Relaxed structures from a DFT study of La on Ir's site at the intrinsic stacking fault on (111) in Ir (Fm-3m)

They can include metastable forms and reference structures, such as a clean host or a free molecule. Learned potentials proposed many of the starting structures, and made any amorphous part.

A guest at one site (Ir131La), relaxed in r2SCAN:
132
Lattice="8.1569 -4.7094 0 0 9.4187 0 0 0 24.4309" pbc="T T T"
Ir 5.436 -3.138 2.202
Ir 1.359 -0.785 2.204
Ir 4.08 -0.786 2.205
Ir 6.795 -0.784 2.202
Ir 0 1.57 2.204
Ir 2.719 1.57 2.204
Ir 5.44 1.571 2.202
Ir 1.359 3.926 2.205
Ir 4.081 3.926 2.202
Ir 6.796 3.924 2.205
Ir 0 6.277 2.202
Ir 2.719 6.277 2.202
Ir 6.799 -3.925 4.412
Ir 2.718 -1.568 4.412
Ir 5.438 -1.57 4.42
Ir 1.359 0.785 4.423
Ir 4.077 0.785 4.412
Ir 6.797 0.785 4.418
Ir 0.001 3.138 4.412
Ir 2.718 3.138 4.412
Ir 5.438 3.14 4.42
Ir 1.359 5.494 4.42
Ir 4.078 5.494 4.418
Ir 0.001 7.85 4.412
Ir 6.77 -2.339 6.603
Ir 2.72 -0.001 6.637
Ir 5.433 0.005 6.638
Ir 8.155 -0.007 6.638
Ir 1.359 2.356 6.637
Ir 4.105 2.37 6.603
Ir 6.804 2.357 6.638
Ir 2.721 4.702 6.638
Ir 5.443 4.714 6.638
Ir 8.155 4.709 6.637
Ir 1.359 7.033 6.603
Ir 4.071 7.066 6.638
Ir 5.433 -3.134 8.844
Ir 8.119 -3.118 8.8
Ir 6.79 -0.783 8.844
Ir 2.757 1.592 8.8
Ir 5.443 1.575 8.844
Ir 4.086 3.926 8.844
Ir 0.002 6.272 8.844
Ir 2.717 6.272 8.844
Ir 1.359 8.59 8.8
Ir 4.062 -0.775 8.871
Ir 1.359 3.905 8.871
Ir 6.814 3.934 8.871
Ir 5.44 -1.571 11.081
Ir 8.109 -1.492 11.083
Ir 4.17 0.787 11.083
Ir 6.797 0.785 11.08
Ir 5.436 3.138 11.081
Ir 8.113 3.059 11.083
Ir 2.767 3.218 11.083
Ir 1.359 5.497 11.081
Ir 4.078 5.494 11.08
Ir 6.706 5.497 11.083
Ir 2.763 7.768 11.083
La 1.359 0.785 11.158
Ir 4.056 -0.772 13.337
Ir 1.359 3.898 13.337
Ir 6.82 3.938 13.337
Ir 8.071 -3.09 13.421
Ir 6.795 -0.769 13.354
Ir 2.805 1.619 13.421
Ir 5.453 1.563 13.354
Ir 8.144 1.56 13.354
Ir 4.08 3.941 13.354
Ir 2.732 6.269 13.354
Ir 5.423 6.273 13.354
Ir 1.359 8.534 13.421
Ir 2.733 -1.572 15.584
Ir 5.439 -1.571 15.567
Ir 1.359 0.785 15.558
Ir 4.088 0.773 15.584
Ir 6.797 0.785 15.576
Ir 5.437 3.139 15.567
Ir 8.142 3.137 15.584
Ir 0.005 3.153 15.584
Ir 2.714 3.153 15.584
Ir 1.359 5.496 15.567
Ir 4.078 5.494 15.576
Ir 6.788 5.483 15.584
Ir 4.082 -2.356 17.785
Ir 6.795 -2.353 17.783
Ir 0 0 17.776
Ir 2.719 0 17.776
Ir 5.441 -0.002 17.785
Ir 1.359 2.355 17.776
Ir 4.081 2.356 17.783
Ir 6.794 2.353 17.785
Ir 0.001 4.713 17.785
Ir 2.718 4.713 17.785
Ir 5.435 4.707 17.785
Ir 1.359 7.061 17.783
Ir 5.439 -3.14 20
Ir 1.359 -0.784 19.996
Ir 4.078 -0.785 19.999
Ir 6.799 -0.786 20
Ir 0.001 1.569 19.996
Ir 2.718 1.569 19.996
Ir 5.437 1.569 20
Ir 1.359 3.924 19.999
Ir 4.077 3.924 20
Ir 6.797 3.925 19.999
Ir 0 6.281 20
Ir 2.719 6.281 20
Ir 6.798 -3.925 22.211
Ir 2.719 -1.569 22.211
Ir 5.438 -1.57 22.212
Ir 1.359 0.785 22.207
Ir 4.078 0.784 22.211
Ir 6.797 0.785 22.209
Ir 0.001 3.14 22.211
Ir 2.718 3.14 22.211
Ir 5.438 3.14 22.212
Ir 1.359 5.494 22.212
Ir 4.078 5.494 22.209
Ir 0 7.849 22.211
Ir 4.078 -2.355 24.423
Ir 6.798 -2.355 24.422
Ir 0.003 0.002 24.42
Ir 2.716 0.002 24.42
Ir 5.438 0 24.423
Ir 1.359 2.352 24.42
Ir 4.078 2.354 24.422
Ir 6.798 2.355 24.423
Ir 0 4.709 24.423
Ir 2.719 4.709 24.423
Ir 5.438 4.71 24.423
Ir 1.359 7.064 24.422

A guest at one site (Ir131La), relaxed in r2SCAN:
132
Lattice="8.1569 -4.7094 0 0 9.4187 0 0 0 24.4309" pbc="T T T"
Ir 5.438 -3.14 2.2
Ir 1.359 -0.784 2.193
Ir 4.079 -0.784 2.193
Ir 6.797 -0.785 2.201
Ir 0 1.569 2.193
Ir 2.719 1.57 2.202
Ir 5.438 1.569 2.193
Ir 1.36 3.924 2.193
Ir 4.078 3.924 2.193
Ir 6.798 3.925 2.201
Ir 0 6.279 2.2
Ir 2.719 6.279 2.201
Ir 6.8 -3.922 4.418
Ir 5.434 -1.569 4.418
Ir 8.134 -1.557 4.382
Ir 1.357 0.783 4.409
Ir 4.081 0.783 4.409
Ir 6.794 0.788 4.418
Ir 2.719 3.143 4.409
Ir 5.46 3.153 4.382
Ir 1.359 5.49 4.418
Ir 4.079 5.49 4.418
Ir 2.719 7.823 4.382
Ir 0.004 7.85 4.418
Ir 6.79 -2.35 6.636
Ir 2.719 -0.05 6.571
Ir 8.149 0.004 6.636
Ir 1.316 2.38 6.571
Ir 4.122 2.38 6.571
Ir 6.805 2.36 6.636
Ir 5.446 4.713 6.636
Ir 1.36 7.055 6.636
Ir 4.078 7.055 6.636
Ir 0.013 0.008 6.658
Ir 5.425 0.008 6.658
Ir 2.719 4.694 6.658
Ir 5.438 -3.14 8.863
Ir 8.08 -3.136 8.871
Ir 4.114 -0.853 8.871
Ir 6.796 -0.784 8.87
La 2.719 1.57 8.925
Ir 5.515 1.573 8.871
Ir 6.799 3.925 8.87
Ir 1.318 3.989 8.871
Ir 4.12 3.989 8.871
Ir 0 6.279 8.863
Ir 2.719 6.277 8.87
Ir 1.324 8.565 8.871
Ir 5.44 -1.584 11.099
Ir 2.719 -1.545 11.091
Ir 6.811 0.79 11.099
Ir 0.021 3.127 11.091
Ir 5.417 3.127 11.091
Ir 8.155 3.125 11.099
Ir 1.348 5.503 11.099
Ir 4.09 5.503 11.099
Ir 6.784 5.499 11.099
Ir 1.277 0.737 11.196
Ir 4.161 0.737 11.196
Ir 2.719 3.235 11.196
Ir 6.796 -0.784 13.346
Ir 2.719 1.57 13.345
Ir 6.799 3.926 13.346
Ir 2.719 6.277 13.346
Ir 5.438 -3.14 13.351
Ir 8.141 -3.129 13.372
Ir 4.077 -0.804 13.372
Ir 5.454 1.58 13.372
Ir 1.342 3.933 13.372
Ir 4.096 3.933 13.372
Ir 0 6.279 13.351
Ir 1.361 8.615 13.372
Ir 6.798 -3.924 15.564
Ir 5.437 -1.57 15.564
Ir 8.153 -1.568 15.575
Ir 1.362 0.786 15.565
Ir 4.076 0.786 15.565
Ir 6.797 0.786 15.564
Ir 2.719 3.137 15.565
Ir 5.441 3.142 15.575
Ir 1.359 5.494 15.564
Ir 4.079 5.494 15.564
Ir 0.001 7.849 15.564
Ir 2.719 7.845 15.575
Ir 4.08 -2.355 17.775
Ir 6.797 -2.356 17.775
Ir 2.719 0 17.773
Ir 5.439 -0.001 17.772
Ir 1.359 2.355 17.773
Ir 4.079 2.355 17.773
Ir 6.798 2.354 17.775
Ir 0.001 4.71 17.775
Ir 2.719 4.711 17.772
Ir 5.437 4.71 17.775
Ir 8.156 4.709 17.772
Ir 1.358 7.064 17.775
Ir 5.438 -3.14 19.989
Ir 1.36 -0.785 19.991
Ir 4.078 -0.785 19.991
Ir 6.797 -0.785 19.991
Ir 0.001 1.57 19.991
Ir 2.719 1.57 19.989
Ir 5.437 1.57 19.991
Ir 1.359 3.924 19.991
Ir 4.078 3.924 19.991
Ir 6.798 3.925 19.991
Ir 0 6.279 19.989
Ir 2.719 6.279 19.991
Ir 6.798 -3.924 22.204
Ir 2.719 -1.57 22.202
Ir 5.437 -1.57 22.204
Ir 1.361 0.786 22.2
Ir 4.077 0.786 22.2
Ir 6.797 0.785 22.204
Ir 0 3.14 22.202
Ir 2.719 3.138 22.2
Ir 5.438 3.14 22.202
Ir 1.359 5.494 22.204
Ir 4.079 5.494 22.204
Ir 0.001 7.849 22.204
Ir 6.796 -2.354 24.415
Ir 0 0 24.416
Ir 2.719 0.001 24.414
Ir 5.438 0 24.416
Ir 8.155 0.001 24.415
Ir 1.36 2.354 24.414
Ir 4.078 2.354 24.414
Ir 6.799 2.356 24.415
Ir 2.719 4.709 24.416
Ir 5.44 4.71 24.415
Ir 1.359 7.062 24.415
Ir 4.078 7.062 24.415

A guest at one site (Ir131La), relaxed in r2SCAN:
132
Lattice="8.1569 -4.7094 0 0 9.4187 0 0 0 24.4309" pbc="T T T"
Ir 5.413 -3.125 2.16
Ir 1.363 -0.787 2.187
Ir 4.076 -0.781 2.199
Ir 6.796 -0.789 2.199
Ir 0 1.574 2.187
Ir 2.744 1.584 2.16
Ir 5.442 1.57 2.199
Ir 1.361 3.921 2.199
Ir 4.081 3.928 2.199
Ir 6.794 3.922 2.187
Ir 0 6.251 2.16
Ir 2.715 6.28 2.199
Ir 6.75 -3.897 4.338
Ir 1.407 0.812 4.338
Ir 0 7.794 4.338
Ir 2.708 -1.563 4.434
Ir 5.432 -1.565 4.417
Ir 4.085 0.787 4.417
Ir 6.796 0.778 4.417
Ir 0 3.126 4.434
Ir 2.725 3.144 4.417
Ir 5.449 3.146 4.434
Ir 1.361 5.487 4.417
Ir 4.072 5.497 4.417
La 0 0 6.645
Ir 4.078 -2.354 6.66
Ir 6.757 -2.287 6.662
Ir 2.798 0.001 6.662
Ir 5.438 0 6.658
Ir 6.759 2.286 6.662
Ir 1.4 2.422 6.662
Ir 4.079 2.355 6.66
Ir 0 4.709 6.66
Ir 2.719 4.709 6.658
Ir 5.359 4.71 6.662
Ir 1.398 6.995 6.662
Ir 5.449 -3.146 8.875
Ir 4.085 -0.788 8.891
Ir 6.797 -0.777 8.891
Ir 2.708 1.563 8.875
Ir 5.432 1.566 8.891
Ir 1.36 3.932 8.891
Ir 4.072 3.921 8.891
Ir 0 6.292 8.875
Ir 2.725 6.275 8.891
Ir 1.399 -0.808 8.974
Ir 0 1.616 8.974
Ir 6.757 3.901 8.974
Ir 6.789 -3.92 11.122
Ir 2.746 -1.586 11.148
Ir 5.446 -1.569 11.101
Ir 1.368 0.79 11.122
Ir 4.076 0.778 11.101
Ir 6.793 0.791 11.101
Ir 2.711 3.141 11.101
Ir 5.411 3.124 11.148
Ir 0 3.171 11.148
Ir 1.364 5.5 11.101
Ir 4.081 5.487 11.101
Ir 0 7.839 11.122
Ir 5.435 -3.138 13.353
Ir 1.363 -0.787 13.351
Ir 4.081 -0.784 13.352
Ir 6.796 -0.783 13.352
Ir 0 1.573 13.351
Ir 2.722 1.572 13.353
Ir 5.437 1.567 13.352
Ir 1.361 3.926 13.352
Ir 4.076 3.925 13.352
Ir 6.794 3.923 13.351
Ir 0 6.276 13.353
Ir 2.72 6.277 13.352
Ir 6.799 -3.925 15.555
Ir 2.72 -1.57 15.56
Ir 5.44 -1.57 15.557
Ir 1.358 0.784 15.555
Ir 4.077 0.783 15.557
Ir 6.796 0.787 15.557
Ir 0 3.141 15.56
Ir 2.717 3.14 15.557
Ir 5.437 3.139 15.56
Ir 1.361 5.496 15.557
Ir 4.079 5.492 15.557
Ir 0 7.85 15.555
Ir 4.077 -2.354 17.768
Ir 6.797 -2.354 17.766
Ir 0 0 17.762
Ir 2.72 0 17.766
Ir 5.438 0 17.763
Ir 1.36 2.355 17.766
Ir 4.08 2.355 17.768
Ir 6.797 2.354 17.766
Ir 0 4.708 17.768
Ir 2.719 4.709 17.763
Ir 5.437 4.709 17.766
Ir 1.36 7.063 17.766
Ir 5.438 -3.14 19.981
Ir 1.358 -0.784 19.98
Ir 4.079 -0.784 19.983
Ir 6.797 -0.785 19.983
Ir 0 1.568 19.98
Ir 2.718 1.57 19.981
Ir 5.439 1.569 19.983
Ir 1.36 3.924 19.983
Ir 4.078 3.925 19.983
Ir 6.799 3.926 19.98
Ir 0 6.28 19.981
Ir 2.718 6.279 19.983
Ir 6.798 -3.925 22.195
Ir 2.719 -1.57 22.196
Ir 5.435 -1.568 22.194
Ir 1.359 0.785 22.195
Ir 4.081 0.786 22.194
Ir 6.797 0.782 22.194
Ir 0 3.139 22.196
Ir 2.722 3.141 22.194
Ir 5.438 3.14 22.196
Ir 1.359 5.491 22.194
Ir 4.076 5.496 22.194
Ir 0 7.849 22.195
Ir 4.077 -2.354 24.412
Ir 6.798 -2.354 24.402
Ir 0 0 24.411
Ir 2.719 -0.001 24.402
Ir 5.438 0 24.412
Ir 1.359 2.355 24.402
Ir 4.08 2.356 24.412
Ir 6.797 2.355 24.402
Ir 0 4.708 24.412
Ir 2.719 4.709 24.412
Ir 5.438 4.709 24.402
Ir 1.36 7.065 24.402

A guest at one site (Ir131La), relaxed in r2SCAN:
132
Lattice="8.1569 -4.7094 0 0 9.4187 0 0 0 24.4309" pbc="T T T"
Ir 5.438 -3.14 2.215
Ir 8.078 -3.139 2.214
Ir 4.117 -0.853 2.214
Ir 6.797 -0.785 2.216
La 2.719 1.57 2.22
Ir 5.517 1.57 2.214
Ir 6.797 3.924 2.216
Ir 1.32 3.992 2.214
Ir 4.118 3.992 2.214
Ir 0 6.279 2.215
Ir 2.719 6.279 2.216
Ir 1.32 8.565 2.214
Ir 2.719 -1.555 4.435
Ir 0.013 3.132 4.435
Ir 5.425 3.132 4.435
Ir 5.444 -1.575 4.454
Ir 1.311 0.757 4.53
Ir 4.127 0.757 4.53
Ir 6.805 0.782 4.454
Ir 8.151 3.134 4.454
Ir 2.719 3.196 4.53
Ir 1.358 5.502 4.454
Ir 4.08 5.502 4.454
Ir 6.79 5.492 4.454
Ir 4.08 -2.35 6.675
Ir 6.801 -2.358 6.675
Ir 2.719 -0.004 6.687
Ir 5.462 -0.014 6.715
Ir 1.356 2.357 6.687
Ir 4.082 2.357 6.687
Ir 6.794 2.351 6.675
Ir 0.005 4.708 6.675
Ir 2.719 4.737 6.715
Ir 5.433 4.708 6.675
Ir 8.133 4.695 6.715
Ir 1.358 7.069 6.675
Ir 5.438 -3.14 8.888
Ir 1.36 -0.785 8.898
Ir 4.078 -0.785 8.898
Ir 6.799 -0.786 8.889
Ir 0 1.571 8.898
Ir 2.719 1.57 8.889
Ir 5.438 1.571 8.898
Ir 1.359 3.924 8.898
Ir 4.079 3.924 8.898
Ir 6.796 3.923 8.889
Ir 0 6.279 8.888
Ir 2.719 6.281 8.889
Ir 2.719 -1.569 11.098
Ir 5.441 -1.571 11.1
Ir 1.36 0.785 11.1
Ir 4.078 0.785 11.1
Ir 6.8 0.783 11.1
Ir 0.001 3.139 11.098
Ir 2.719 3.139 11.1
Ir 5.437 3.139 11.098
Ir 8.154 3.138 11.1
Ir 1.36 5.498 11.1
Ir 4.078 5.498 11.1
Ir 6.795 5.492 11.1
Ir 5.438 -3.14 13.335
Ir 8.156 -3.141 13.337
Ir 4.08 -0.785 13.337
Ir 6.797 -0.785 13.338
Ir 2.719 1.57 13.335
Ir 5.439 1.569 13.337
Ir 1.36 3.926 13.337
Ir 4.078 3.926 13.337
Ir 6.798 3.925 13.338
Ir 0 6.279 13.335
Ir 2.719 6.279 13.338
Ir 1.358 8.633 13.337
Ir 6.797 -3.925 15.544
Ir 5.438 -1.57 15.544
Ir 8.156 -1.569 15.543
Ir 1.361 0.786 15.54
Ir 4.077 0.786 15.54
Ir 6.797 0.785 15.544
Ir 2.719 3.137 15.54
Ir 5.439 3.14 15.543
Ir 1.36 5.494 15.544
Ir 4.078 5.494 15.544
Ir 0 7.849 15.544
Ir 2.719 7.848 15.543
Ir 6.795 -2.353 17.75
Ir 8.154 0.001 17.75
Ir 6.799 2.356 17.75
Ir 5.44 4.71 17.75
Ir 1.36 7.062 17.75
Ir 4.078 7.062 17.75
Ir 0.001 0 17.752
Ir 2.719 0 17.751
Ir 5.437 0 17.752
Ir 1.36 2.355 17.751
Ir 4.078 2.355 17.751
Ir 2.719 4.709 17.752
Ir 5.438 -3.14 19.971
Ir 1.359 -0.785 19.963
Ir 4.079 -0.785 19.963
Ir 6.796 -0.784 19.972
Ir 0 1.569 19.963
Ir 2.719 1.57 19.973
Ir 5.438 1.569 19.963
Ir 1.36 3.925 19.963
Ir 4.078 3.925 19.963
Ir 6.799 3.925 19.972
Ir 0 6.279 19.971
Ir 2.719 6.277 19.972
Ir 6.801 -3.921 22.19
Ir 5.433 -1.569 22.19
Ir 8.133 -1.556 22.151
Ir 1.356 0.783 22.18
Ir 4.082 0.783 22.18
Ir 6.794 0.789 22.19
Ir 2.719 3.143 22.18
Ir 5.462 3.153 22.151
Ir 1.358 5.489 22.19
Ir 4.08 5.489 22.19
Ir 2.719 7.821 22.151
Ir 0.005 7.85 22.19
Ir 2.719 -0.053 24.334
Ir 1.313 2.381 24.334
Ir 4.125 2.381 24.334
Ir 6.79 -2.352 24.406
Ir 0.012 0.007 24.425
Ir 5.426 0.007 24.425
Ir 8.151 0.005 24.406
Ir 6.804 2.357 24.406
Ir 2.719 4.696 24.425
Ir 5.444 4.714 24.406
Ir 1.358 7.057 24.406
Ir 4.08 7.057 24.406

A guest at one site (Ir131La), relaxed in r2SCAN:
132
Lattice="8.1569 -4.7094 0 0 9.4187 0 0 0 24.4309" pbc="T T T"
Ir 5.45 -3.147 2.215
Ir 4.085 -0.788 2.235
Ir 6.797 -0.778 2.235
Ir 2.707 1.563 2.215
Ir 5.432 1.566 2.235
Ir 1.36 3.932 2.235
Ir 4.072 3.921 2.235
Ir 0 6.293 2.215
Ir 2.725 6.275 2.235
Ir 1.406 -0.812 2.309
Ir 0 1.623 2.309
Ir 6.751 3.898 2.309
Ir 6.794 -3.922 4.463
Ir 2.744 -1.584 4.491
Ir 5.442 -1.571 4.45
Ir 1.363 0.787 4.463
Ir 4.075 0.782 4.45
Ir 6.796 0.789 4.45
Ir 2.714 3.138 4.45
Ir 5.413 3.125 4.491
Ir 0 3.169 4.491
Ir 1.361 5.499 4.45
Ir 4.082 5.491 4.45
Ir 0 7.844 4.463
Ir 4.079 -2.355 6.673
Ir 6.797 -2.354 6.683
Ir 0 0 6.674
Ir 2.719 0 6.683
Ir 5.438 0 6.674
Ir 1.36 2.355 6.683
Ir 4.078 2.355 6.673
Ir 6.797 2.354 6.683
Ir 0 4.709 6.673
Ir 2.719 4.709 6.674
Ir 5.438 4.709 6.683
Ir 1.36 7.064 6.683
Ir 5.438 -3.14 8.884
Ir 1.359 -0.785 8.886
Ir 4.081 -0.786 8.887
Ir 6.797 -0.782 8.887
Ir 0 1.57 8.886
Ir 2.719 1.57 8.884
Ir 5.435 1.568 8.887
Ir 1.359 3.927 8.887
Ir 4.076 3.923 8.887
Ir 6.798 3.925 8.886
Ir 0 6.279 8.884
Ir 2.722 6.278 8.887
Ir 6.798 -3.925 11.094
Ir 2.719 -1.57 11.093
Ir 5.439 -1.569 11.091
Ir 1.358 0.784 11.094
Ir 4.079 0.784 11.091
Ir 6.797 0.785 11.091
Ir 0 3.139 11.093
Ir 2.718 3.14 11.091
Ir 5.438 3.14 11.093
Ir 1.36 5.494 11.091
Ir 4.078 5.493 11.091
Ir 0 7.85 11.094
Ir 5.438 -3.14 13.328
Ir 1.358 -0.784 13.328
Ir 4.079 -0.784 13.33
Ir 6.797 -0.785 13.33
Ir 0 1.569 13.328
Ir 2.719 1.57 13.328
Ir 5.439 1.569 13.33
Ir 1.36 3.924 13.33
Ir 4.078 3.925 13.33
Ir 6.798 3.925 13.328
Ir 0 6.28 13.328
Ir 2.718 6.278 13.33
Ir 6.798 -3.925 15.535
Ir 2.719 -1.57 15.537
Ir 5.435 -1.568 15.535
Ir 1.359 0.785 15.535
Ir 4.081 0.786 15.535
Ir 6.797 0.782 15.535
Ir 0 3.14 15.537
Ir 2.722 3.141 15.535
Ir 5.438 3.14 15.537
Ir 1.359 5.491 15.535
Ir 4.076 5.496 15.535
Ir 0 7.849 15.535
Ir 4.078 -2.355 17.748
Ir 6.797 -2.354 17.738
Ir 0 0 17.748
Ir 2.719 0 17.738
Ir 5.438 0 17.747
Ir 1.36 2.355 17.738
Ir 4.079 2.355 17.748
Ir 6.797 2.354 17.738
Ir 0 4.709 17.748
Ir 2.719 4.709 17.747
Ir 5.438 4.709 17.738
Ir 1.36 7.064 17.738
Ir 5.413 -3.125 19.93
Ir 2.744 1.584 19.93
Ir 0 6.25 19.93
Ir 1.363 -0.787 19.958
Ir 4.075 -0.782 19.971
Ir 6.796 -0.789 19.971
Ir 0 1.574 19.958
Ir 5.442 1.571 19.971
Ir 1.361 3.92 19.971
Ir 4.082 3.928 19.971
Ir 6.794 3.922 19.958
Ir 2.714 6.28 19.971
Ir 6.751 -3.898 22.112
Ir 1.406 0.812 22.112
Ir 0 7.795 22.112
Ir 2.707 -1.563 22.206
Ir 5.432 -1.566 22.187
Ir 4.085 0.788 22.187
Ir 6.797 0.778 22.187
Ir 0 3.125 22.206
Ir 2.725 3.144 22.187
Ir 5.45 3.147 22.206
Ir 1.36 5.487 22.187
Ir 4.072 5.497 22.187
Ir 4.078 -2.355 24.426
Ir 6.758 -2.286 24.426
La 0 0 24.426
Ir 2.798 0 24.426
Ir 5.438 0 24.426
Ir 6.758 2.286 24.426
Ir 1.399 2.423 24.426
Ir 4.078 2.355 24.426
Ir 0 4.709 24.426
Ir 2.719 4.709 24.426
Ir 5.359 4.709 24.426
Ir 1.399 6.996 24.426
